Relaxed point defects in K3LiMgNiAs2S2 (P2221)

Each is one defect in a periodic cell, named by the atoms that it adds and removes. Nearby atoms may have rearranged, and its site needn't be the most stable one. Unless it was free, the lattice is the bulk crystal's, which may come from another functional.

One S vacancy (As16K24Li8Mg8Ni8S15), relaxed in r2SCAN:
79
Lattice="-12.3326 0 0 18.4988 0 11.3596 18.4988 14.0556 11.3596" pbc="T T T"
As -7.359 1.425 1.427
As -4.974 1.425 1.413
As -1.196 1.499 1.418
As 1.196 1.499 1.422
Ni -0.002 0.039 2.838
K -3.094 1.186 4.254
K 3.09 1.187 4.259
K 6.168 3.331 4.28
K -0.021 3.282 4.357
Mg 1.497 7.014 5.692
Li 4.669 7.021 5.675
Mg 7.688 6.999 5.671
As 1.19 1.439 7.109
As 4.976 1.439 7.091
As 7.366 1.442 7.089
As 11.133 1.442 7.11
K 3.083 4.138 7.1
K 9.249 4.149 7.1
S -0.005 5.703 7.106
S 6.171 5.703 7.093
S 3.083 8.306 7.1
S 9.249 8.296 7.1
Mg 4.669 7.014 8.508
Mg 10.811 6.999 8.528
Li 13.83 7.021 8.524
Li 7.668 7.021 8.555
K 6.187 3.282 9.842
K 9.261 1.186 9.945
K 15.408 1.187 9.94
K 12.331 3.331 9.92
S 6.141 8.343 9.921
S 12.31 8.326 9.927
K 15.415 9.921 9.92
S 9.193 5.747 9.986
S 15.416 5.742 9.953
K 9.216 9.874 9.952
Li 16.91 7.148 11.313
Ni 18.501 0.039 11.362
Li 10.781 7.04 11.363
Mg 13.814 7.053 11.36
Ni 12.324 14.033 11.358
Mg 7.497 6.992 11.494
K 9.35 4.14 12.778
K 15.315 4.14 12.781
S 12.333 5.733 12.78
S 9.261 8.352 12.793
S 15.404 8.352 12.767
K 12.333 10.694 12.78
K 18.499 10.675 12.78
K 9.236 12.857 12.781
K 15.429 12.857 12.778
Mg 17.168 6.992 14.065
Li 13.884 7.04 14.196
Mg 10.851 7.053 14.199
Li 20.088 7.148 14.246
Ni 12.341 14.033 14.201
S 15.472 5.747 15.573
S 21.581 5.742 15.607
S 18.524 8.343 15.638
S 24.688 8.326 15.632
K 15.449 9.874 15.607
K 21.583 9.921 15.639
As 13.531 12.578 15.623
As 17.305 12.616 15.599
As 19.688 12.62 15.604
As 23.477 12.589 15.622
Li 16.997 7.021 17.004
Ni 24.673 14.04 17.037
Ni 18.493 14.052 17.039
K 18.487 10.691 18.466
K 24.677 10.691 18.453
K 27.748 12.847 18.459
K 21.582 12.855 18.459
Ni 30.823 14.04 19.881
Ni 24.671 14.052 19.88
As 23.476 12.62 21.315
As 25.859 12.616 21.32
As 29.633 12.578 21.295
As 32.019 12.589 21.296
